Relaxed structures: Ia-3 Lu2O3(100) on R-3m BaNiF6(10-10)

1 cell of Lu2O3(100) on 2 of BaNiF6(10-10), with [010] along [1-213]; the film is strained by +0.1% and −4.5% in the plane and +2.3% along its normal. The learned potential PET-MAD placed the film on the substrate, for up to three pairs of terminations. DFT then relaxed up to 6 Å on each side of the interface, with the rest of the substrate held and the rest of the film rigid, and the same atoms of each slab alone.

The strained slab of Ia-3 Lu2O3(100) alone (64 Lu and 96 O atoms), relaxed in r2SCAN+rVV10:
160
Lattice="6.913 7.2476 0 -6.913 7.2476 0 0 0 38.4" pbc="T T F"
O -0.279 1.27 7.697
O 2.954 9.664 8.399
Lu 4.96 8.66 8.762
Lu 2.188 11.679 8.962
Lu 1.172 8.57 9.133
Lu 1.181 1.353 9.167
O -5.71 6.212 9.727
O 4.46 7.029 9.842
O 1.319 3.368 9.909
O -0.737 8.511 9.881
O -3.27 4.758 10.256
O 1.418 7.003 10.344
O 1.257 10.373 10.297
O -0.502 1.374 10.426
O -3.945 8.451 10.416
O -2.078 11.651 10.626
Lu -0.651 13.607 11.046
Lu 3.063 3.221 11.17
Lu -4.148 6.603 11.346
Lu -0.743 10.187 11.306
Lu -0.104 3.225 11.434
Lu 3.184 6.779 11.437
Lu -0.489 6.95 11.353
Lu 3.02 10.425 11.655
O -0.191 11.878 12.441
O -1.973 2.966 12.482
O 2.84 5.037 12.473
O -2.34 6.827 12.457
O -0.191 5.117 12.576
O 1.397 2.755 12.737
O -5.759 7.012 12.66
O -0.113 8.461 12.708
O 2.731 8.555 12.672
O 4.957 6.85 12.77
O -2.374 10.031 12.814
O -4.064 4.751 12.905
Lu -2.146 12.062 13.557
Lu -2.089 4.927 13.657
Lu 1.483 4.63 13.985
Lu -1.965 8.296 13.97
Lu 4.578 8.675 13.957
Lu 1.08 12.424 13.987
Lu -5.61 8.482 14.248
Lu 1.294 8.518 14.335
O 1.116 6.446 15.074
O 1.482 10.569 15.075
O -0.658 1.079 15.16
O -2.198 3.402 15.225
O 3.353 4.776 15.218
O -2.115 6.365 15.224
O -3.656 8.688 15.162
O -0.754 12.239 15.218
O 1.131 3.162 15.499
O -5.443 6.605 15.499
O 3.133 8.338 15.568
O -0.534 8.678 15.569
Lu -0.638 2.804 16.612
Lu 2.818 6.429 16.551
Lu -0.428 6.695 16.581
Lu -3.674 6.963 16.613
Lu -3.883 10.32 16.583
Lu 3.028 10.319 16.581
Lu -0.218 10.588 16.551
Lu -0.429 13.944 16.582
O -0.323 4.713 17.596
O -3.986 5.054 17.595
O 4.587 6.787 17.664
O -1.986 10.227 17.665
O -0.104 1.153 17.947
O 1.256 7.027 17.937
O -4.209 8.615 17.946
O 1.343 9.99 17.938
O 2.799 4.704 18.004
O -0.198 12.312 18.003
O -2.342 2.822 18.088
O -1.975 6.945 18.089
Lu -2.156 4.885 18.837
Lu -2.156 12.13 18.888
Lu 1.087 5.136 19.199
Lu 4.967 8.256 19.204
Lu -2.368 8.759 19.204
Lu 1.513 11.879 19.198
Lu 1.3 8.508 19.515
Lu -5.613 8.508 19.566
O 1.482 3.322 20.314
O -5.797 6.446 20.313
O -0.658 8.327 20.399
O 3.257 8.688 20.401
O -3.56 4.776 20.457
O -0.754 4.992 20.457
O 4.798 6.365 20.464
O -2.198 10.65 20.465
O 1.47 6.605 20.739
O 1.132 10.41 20.738
O -0.534 1.431 20.808
O -3.78 8.338 20.807
Lu -0.218 3.341 21.791
Lu -4.095 6.429 21.791
Lu -0.429 6.697 21.822
Lu -3.885 10.319 21.82
Lu 3.029 10.32 21.822
Lu -0.428 13.943 21.82
Lu 3.239 6.963 21.852
Lu -0.638 10.052 21.851
O 2.927 5.054 22.834
O -0.323 11.961 22.836
O -1.986 2.98 22.904
O -2.326 6.787 22.904
O 1.343 2.742 23.178
O -4.114 4.704 23.243
O -0.198 5.065 23.242
O -5.657 7.027 23.177
O -0.104 8.401 23.186
O 2.704 8.615 23.186
O 4.938 6.945 23.328
O -2.342 10.07 23.328
Lu -2.162 4.892 24.145
Lu -2.166 12.12 24.108
Lu 1.507 4.657 24.472
Lu -1.969 8.262 24.464
Lu 4.552 8.753 24.461
Lu 1.1 12.325 24.456
Lu -5.611 8.498 24.776
Lu 1.303 8.557 24.835
O 1.096 6.474 25.573
O 1.525 10.575 25.597
O -2.203 3.394 25.672
O -2.102 6.37 25.724
O -3.67 8.709 25.68
O -0.752 12.203 25.703
O -0.644 1.067 25.776
O 3.344 4.787 25.788
O -5.446 6.587 25.95
O 1.136 3.165 26.025
O 3.175 8.274 26.012
O -0.599 8.737 26.034
Lu -0.752 2.872 27.021
Lu -0.43 13.765 27.017
Lu 2.805 6.508 27.11
Lu -3.712 6.8 27.119
Lu -0.406 6.834 27.102
Lu -3.938 10.306 27.119
Lu -0.093 10.505 27.236
Lu 2.993 10.182 27.309
O -0.372 4.748 28.018
O -3.831 4.952 28.045
O 4.654 6.655 28.127
O 1.32 9.581 28.274
O 1.239 6.894 28.464
O -4.314 8.543 28.462
O -1.967 10.191 28.488
O -0.142 12.311 28.517
O -2.148 2.712 28.569
O -1.996 6.985 28.619
O 2.807 4.544 28.793
Lu -2.106 4.693 29.32
Lu -2.038 12.244 29.279
Lu 0.928 5.263 29.603
Lu -2.654 8.591 29.574
O -0.724 5.166 30.805
